Relaxed structures: P63/mmc GaS(0001) on P-3m1 SrMg2Bi2(0001)

7 cells of GaS(0001) on 4 of SrMg2Bi2(0001), with [41-50] along [11-20]; the film is strained by +1.3% and +1.3% in the plane and −0.5% along its normal. The learned potential PET-MAD placed the film on the substrate, for up to three pairs of terminations. DFT then relaxed up to 6 Å on each side of the interface, with the rest of the substrate held and the rest of the film rigid, and the same atoms of each slab alone.

The interface (24 Bi, 42 Ga, 24 Mg, 42 S and 12 Sr atoms), relaxed in r2SCAN+rVV10:
144
Lattice="9.5916 0 0 -4.7958 8.3066 0 0 0 57.6" pbc="T T F"
Mg 2.395 1.388 6.678
Mg 7.191 1.388 6.678
Mg -0.002 5.541 6.678
Mg 4.793 5.541 6.678
Bi 0 2.771 7.249
Bi 4.796 2.771 7.249
Bi -2.398 6.924 7.249
Bi 2.398 6.924 7.249
Sr 0.004 0.002 9.378
Sr 4.8 0.002 9.378
Sr -2.394 4.156 9.378
Sr 2.402 4.156 9.378
Bi 2.398 1.384 11.408
Bi 7.194 1.384 11.408
Bi 0 5.538 11.408
Bi 4.796 5.538 11.408
Mg 0 2.769 12.369
Mg 4.796 2.769 12.369
Mg -2.398 6.922 12.369
Mg 2.398 6.922 12.369
Mg 2.398 1.384 14.359
Mg 7.194 1.384 14.359
Mg 0 5.538 14.359
Mg 4.796 5.538 14.359
Bi 0 2.769 15.319
Bi 4.796 2.769 15.319
Bi -2.398 6.922 15.319
Bi 2.398 6.922 15.319
Sr 0 0 17.333
Sr 4.796 0 17.333
Sr -2.398 4.153 17.333
Sr 2.398 4.153 17.333
Bi 2.398 1.384 19.347
Bi 7.194 1.384 19.347
Bi 0 5.538 19.347
Bi 4.796 5.538 19.347
Mg 0 2.769 20.308
Mg 4.796 2.769 20.308
Mg -2.398 6.922 20.308
Mg 2.398 6.922 20.308
Mg 2.398 1.384 22.298
Mg 7.194 1.384 22.298
Mg 0 5.538 22.298
Mg 4.796 5.538 22.298
Bi 0 2.769 23.258
Bi 4.796 2.769 23.258
Bi -2.398 6.922 23.258
Bi 2.398 6.922 23.258
Sr 4.786 0.018 25.268
Sr 2.384 4.134 25.269
Sr 7.193 4.151 25.264
Sr -4.777 8.303 25.268
Bi 7.231 1.389 27.346
Bi 4.773 5.494 27.344
Bi 2.39 1.383 27.412
Bi -0.03 5.572 27.351
Mg 2.397 6.922 27.978
Mg 4.845 2.731 28.116
Mg -0.007 2.832 28.113
Mg -2.46 6.889 28.105
S 8.52 0.167 30.985
S 5.727 2.56 30.967
S -0.372 3.688 30.966
S 3.027 4.922 30.982
S -3.095 6.148 30.969
S 0.299 7.305 30.984
S 2.35 1.362 31.074
Ga 6.46 0.571 32.035
Ga 7.146 4.133 32
Ga 0.98 5.32 32.032
Ga 4.405 6.503 32.034
Ga 0.287 1.728 32.093
Ga 3.697 2.966 32.092
Ga -1.732 7.7 32.096
Ga 6.462 0.579 34.482
Ga 0.289 1.756 34.51
Ga 3.722 2.952 34.51
Ga 7.146 4.132 34.471
Ga 0.974 5.316 34.481
Ga 4.411 6.5 34.482
Ga -1.755 7.688 34.511
S 8.517 0.176 35.539
S 2.351 1.363 35.539
S 5.777 2.55 35.539
S -0.389 3.736 35.539
S 3.036 4.923 35.539
S -3.13 6.109 35.539
S 0.296 7.296 35.539
S 6.461 0.574 38.69
S 0.295 1.76 38.69
S 3.721 2.947 38.69
S 7.146 4.134 38.69
S 0.98 5.32 38.69
S 4.406 6.507 38.69
S -1.76 7.694 38.69
Ga 8.517 0.177 39.745
Ga 2.351 1.364 39.745
Ga 5.776 2.551 39.745
Ga -0.39 3.737 39.745
Ga 3.036 4.924 39.745
Ga -3.13 6.111 39.745
Ga 0.295 7.297 39.745
Ga 8.516 0.177 42.185
Ga 2.35 1.364 42.185
Ga 5.775 2.551 42.185
Ga -0.391 3.737 42.185
Ga 3.035 4.924 42.185
Ga -3.131 6.111 42.185
Ga 0.294 7.297 42.185
S 6.46 0.574 43.238
S 0.294 1.76 43.238
S 3.72 2.947 43.238
S 7.145 4.134 43.238
S 0.979 5.32 43.238
S 4.405 6.507 43.238
S -1.761 7.694 43.238
S 8.516 0.177 46.39
S 2.35 1.363 46.39
S 5.776 2.55 46.39
S -0.391 3.736 46.39
S 3.035 4.923 46.39
S -3.131 6.11 46.39
S 0.295 7.296 46.39
Ga 6.462 0.574 47.444
Ga 0.296 1.76 47.444
Ga 3.722 2.947 47.444
Ga 7.147 4.134 47.444
Ga 0.981 5.32 47.444
Ga 4.407 6.507 47.444
Ga -1.759 7.694 47.444
Ga 6.461 0.574 49.892
Ga 0.295 1.76 49.892
Ga 3.721 2.947 49.892
Ga 7.146 4.133 49.892
Ga 0.98 5.32 49.892
Ga 4.406 6.507 49.892
Ga -1.76 7.693 49.892
S 8.516 0.179 50.953
S 2.35 1.365 50.953
S 5.775 2.552 50.953
S -0.391 3.739 50.953
S 3.035 4.925 50.953
S -3.131 6.112 50.953
S 0.294 7.299 50.953

The strained slab of P63/mmc GaS(0001) alone (42 Ga and 42 S atoms), relaxed in r2SCAN+rVV10:
84
Lattice="9.5916 0 0 -4.7958 8.3066 0 0 0 33.6" pbc="T T F"
S 8.517 0.176 6.82
S 2.351 1.363 6.82
S 5.777 2.549 6.82
S -0.389 3.736 6.82
S 3.037 4.923 6.82
S -3.13 6.109 6.82
S 0.296 7.296 6.82
Ga 6.462 0.572 7.873
Ga 0.296 1.758 7.873
Ga 3.721 2.945 7.873
Ga 7.147 4.132 7.873
Ga 0.981 5.318 7.873
Ga 4.407 6.505 7.873
Ga -1.759 7.692 7.873
Ga 6.464 0.571 10.313
Ga 0.298 1.758 10.313
Ga 3.723 2.944 10.313
Ga 7.149 4.131 10.313
Ga 0.983 5.318 10.313
Ga 4.408 6.504 10.313
Ga -1.758 7.691 10.313
S 8.519 0.176 11.367
S 2.353 1.362 11.367
S 5.778 2.549 11.367
S -0.388 3.736 11.367
S 3.038 4.922 11.367
S -3.128 6.109 11.367
S 0.297 7.296 11.367
S 6.463 0.573 14.517
S 0.297 1.76 14.517
S 3.722 2.946 14.517
S 7.148 4.133 14.517
S 0.982 5.32 14.517
S 4.407 6.506 14.517
S -1.759 7.693 14.517
Ga 8.518 0.177 15.573
Ga 2.352 1.364 15.573
Ga 5.778 2.55 15.573
Ga -0.389 3.737 15.573
Ga 3.037 4.924 15.573
Ga -3.129 6.11 15.573
Ga 0.297 7.297 15.573
Ga 8.517 0.177 18.012
Ga 2.351 1.363 18.012
Ga 5.777 2.55 18.012
Ga -0.39 3.737 18.012
Ga 3.036 4.923 18.012
Ga -3.13 6.11 18.012
Ga 0.296 7.297 18.012
S 6.462 0.573 19.066
S 0.296 1.76 19.066
S 3.721 2.946 19.066
S 7.147 4.133 19.066
S 0.981 5.32 19.066
S 4.406 6.506 19.066
S -1.76 7.693 19.066
S 8.517 0.176 22.217
S 2.351 1.363 22.217
S 5.777 2.549 22.217
S -0.389 3.736 22.217
S 3.037 4.923 22.217
S -3.13 6.109 22.217
S 0.296 7.296 22.217
Ga 6.463 0.573 23.272
Ga 0.297 1.76 23.272
Ga 3.723 2.946 23.272
Ga 7.148 4.133 23.272
Ga 0.982 5.32 23.272
Ga 4.408 6.506 23.272
Ga -1.758 7.693 23.272
Ga 6.463 0.573 25.719
Ga 0.297 1.76 25.719
Ga 3.722 2.946 25.719
Ga 7.148 4.133 25.719
Ga 0.982 5.32 25.719
Ga 4.407 6.506 25.719
Ga -1.759 7.693 25.719
S 8.517 0.178 26.78
S 2.351 1.365 26.78
S 5.777 2.552 26.78
S -0.389 3.738 26.78
S 3.036 4.925 26.78
S -3.13 6.112 26.78
S 0.296 7.298 26.78
